Relaxed point defects in WRu7 (P-6m2)

Each is one defect in a periodic cell, named by the atoms that it adds and removes. Nearby atoms may have rearranged, and its site needn't be the most stable one. Unless it was free, the lattice is the bulk crystal's, which may come from another functional.

One W vacancy (Ru42W5), relaxed in r2SCAN:
47
Lattice="0 -9.423 0 -8.1605 4.7115 0 -2.7202 -4.7115 -8.5982" pbc="T T T"
Ru -4.054 -11.785 -8.592
Ru -8.179 -9.443 -8.592
W -5.44 -9.423 -8.587
Ru -4.088 -7.041 -8.592
Ru -2.721 -11.004 -6.455
Ru -8.157 -6.302 -6.461
Ru -5.431 -6.277 -6.455
Ru -2.721 -6.231 -6.465
Ru -4.036 -3.951 -6.465
Ru -9.539 -3.919 -6.461
Ru -6.785 -3.913 -6.461
Ru -8.169 -1.564 -6.455
Ru -9.564 0.759 -6.465
Ru -6.813 -8.625 -6.448
Ru -4.063 -8.633 -6.448
Ru -5.445 -1.588 -6.448
W -8.161 -4.711 -4.378
Ru -2.707 -9.449 -4.287
Ru -6.784 -7.043 -4.287
Ru -4.096 -7.043 -4.311
Ru -5.44 -4.721 -4.299
Ru -9.512 -2.351 -4.299
Ru -6.83 -2.354 -4.287
Ru -4.051 -2.354 -4.311
Ru -1.369 -2.351 -4.299
Ru -8.174 -0.026 -4.311
W -5.44 0 -4.299
W -2.72 -4.711 -4.22
Ru -4.068 -8.625 -2.15
Ru -5.436 -1.588 -2.15
Ru -6.818 0.79 -2.15
Ru -1.317 -8.664 -2.133
Ru -5.45 -6.277 -2.143
Ru -2.724 -6.302 -2.137
Ru -8.16 -6.231 -2.133
Ru -6.845 -3.951 -2.133
Ru -4.095 -3.913 -2.137
Ru -1.341 -3.919 -2.137
Ru -8.16 -1.581 -2.143
Ru -2.711 -1.564 -2.143
Ru 0 -4.759 0
Ru -6.827 -2.362 -0.006
Ru -4.039 -2.332 0
W -5.44 0 -0.011
Ru -2.701 -0.02 -0.006
Ru -6.793 2.382 -0.006
Ru -4.121 2.379 0

One Ru vacancy (Ru41W6), relaxed in r2SCAN:
47
Lattice="0 -9.423 0 -8.1605 4.7115 0 -2.7202 -4.7115 -8.5982" pbc="T T T"
W -10.864 -9.422 -8.596
Ru -4.107 -7.062 -8.593
Ru -6.779 -7.05 -8.595
Ru -10.876 -4.763 -8.593
Ru -9.503 -8.597 -6.454
Ru -6.827 -8.625 -6.454
Ru -8.186 -6.318 -6.454
Ru -9.543 -3.928 -6.45
Ru -6.779 -3.912 -6.454
Ru -8.156 -1.579 -6.45
Ru -2.692 -11.013 -6.448
Ru -4.066 -8.629 -6.44
Ru -5.431 -6.282 -6.449
Ru -2.72 -6.308 -6.448
Ru -4.092 -3.901 -6.443
Ru -5.443 -1.588 -6.444
Ru -2.72 -9.46 -4.297
Ru -4.105 -7.053 -4.299
Ru -6.784 -7.042 -4.303
W -8.152 -4.716 -4.299
Ru -5.454 -4.738 -4.295
W -2.717 -4.711 -4.302
Ru -9.489 -2.338 -4.301
Ru -6.83 -2.34 -4.306
Ru -4.056 -2.33 -4.294
Ru -1.388 -2.338 -4.292
Ru -8.171 -0.034 -4.305
W -5.44 -0.003 -4.296
Ru -4.057 -8.625 -2.151
Ru -2.721 -6.298 -2.158
Ru -1.346 -3.915 -2.154
Ru -8.13 -1.585 -2.15
Ru -6.828 0.783 -2.155
Ru -1.37 -8.618 -2.148
Ru -5.436 -6.29 -2.149
Ru -6.782 -3.886 -2.144
Ru -4.105 -3.909 -2.144
Ru -5.467 -1.607 -2.144
Ru -2.71 -1.571 -2.148
Ru -8.162 3.115 -2.144
Ru -4.098 -7.047 -0.005
Ru -1.313 -7.045 -0.005
Ru -5.445 -4.739 -0.004
W -2.71 -4.717 0
W -5.433 -0.015 -0.002
Ru -2.721 -0.037 0.001
Ru -6.769 2.375 -0.001

Cu in place of one W atom (CuRu42W5), relaxed in r2SCAN:
48
Lattice="0 -9.423 0 -8.1605 4.7115 0 -2.7202 -4.7115 -8.5982" pbc="T T T"
Ru -6.833 -11.754 -8.596
Ru -4.05 -11.77 -8.592
Cu -10.876 -9.42 -8.596
Ru -8.163 -9.444 -8.592
W -5.436 -9.42 -8.589
Ru -6.758 -7.043 -8.596
Ru -4.092 -7.045 -8.592
Ru -10.875 -4.753 -8.596
Ru -8.156 -6.299 -6.457
Ru -9.533 -3.912 -6.457
Ru -6.777 -3.914 -6.458
Ru -2.716 -10.995 -6.448
Ru -6.812 -8.625 -6.448
Ru -4.058 -8.625 -6.449
Ru -5.431 -6.278 -6.448
Ru -2.714 -6.267 -6.438
Ru -4.065 -3.929 -6.438
Ru -8.159 -1.564 -6.448
Ru -5.436 -1.587 -6.448
Ru -9.525 0.783 -6.439
W -8.155 -4.708 -4.351
Ru -1.367 -11.768 -4.296
W -5.435 -9.42 -4.297
Ru -2.708 -9.447 -4.29
Ru -6.775 -7.045 -4.291
Ru -4.096 -7.044 -4.303
Ru -5.435 -4.723 -4.297
Ru -9.503 -2.346 -4.297
Ru -6.822 -2.345 -4.291
Ru -4.048 -2.345 -4.304
Ru -8.162 -0.025 -4.303
W -2.715 -4.708 -4.245
Ru -1.344 -8.641 -2.155
Ru -8.156 -6.267 -2.155
Ru -6.805 -3.93 -2.156
Ru -4.058 -8.624 -2.146
Ru -5.439 -6.278 -2.147
Ru -2.714 -6.299 -2.137
Ru -4.093 -3.914 -2.137
Ru -1.338 -3.912 -2.137
Ru -8.154 -1.572 -2.147
Ru -5.435 -1.587 -2.146
Ru -2.712 -1.565 -2.147
Ru -6.813 0.797 -2.146
Ru -6.82 -2.348 -0.002
W -5.435 0.003 -0.006
Ru -2.707 -0.022 -0.003
Ru -6.778 2.377 -0.003

Cu in place of one Ru atom (CuRu41W6), relaxed in r2SCAN:
48
Lattice="0 -9.423 0 -8.1605 4.7115 0 -2.7202 -4.7115 -8.5982" pbc="T T T"
W -5.43 -9.423 -8.597
Cu -9.522 -7.061 -8.597
Ru -4.108 -7.06 -8.594
Ru -6.771 -7.046 -8.593
Ru -10.876 -4.748 -8.593
Ru -5.434 -4.744 -8.595
W -10.874 -0.01 -8.594
Ru -6.776 -3.907 -6.453
Ru -8.154 -1.569 -6.45
Ru -2.707 -10.996 -6.423
Ru -9.495 -8.611 -6.433
Ru -6.818 -8.624 -6.448
Ru -4.058 -8.625 -6.441
Ru -8.165 -6.309 -6.433
Ru -5.433 -6.28 -6.447
Ru -2.717 -6.305 -6.449
Ru -9.538 -3.915 -6.447
Ru -4.094 -3.903 -6.44
Ru -5.437 -1.588 -6.444
Ru -2.716 -9.453 -4.291
W -5.433 -9.418 -4.3
Ru -6.773 -7.041 -4.295
Ru -4.101 -7.049 -4.297
W -8.149 -4.712 -4.297
Ru -5.445 -4.74 -4.299
W -2.715 -4.711 -4.294
Ru -9.487 -2.335 -4.303
Ru -6.826 -2.335 -4.304
Ru -4.05 -2.328 -4.293
Ru -1.385 -2.335 -4.291
Ru -8.164 -0.031 -4.301
Ru -2.715 -6.299 -2.153
Ru -6.774 -3.9 -2.162
Ru -1.338 -3.912 -2.151
Ru -8.147 -1.572 -2.171
Ru -5.445 -1.596 -2.162
Ru -6.822 0.795 -2.153
Ru -4.053 -8.62 -2.145
Ru -1.372 -8.619 -2.147
Ru -5.434 -6.281 -2.148
Ru -4.096 -3.909 -2.147
Ru -2.713 -1.568 -2.145
Ru -8.16 3.12 -2.142
Ru -4.096 -7.038 0
Ru -1.321 -7.044 -0.002
Ru -5.44 -4.739 -0.002
W -5.422 0.009 0
Ru -6.765 2.375 0
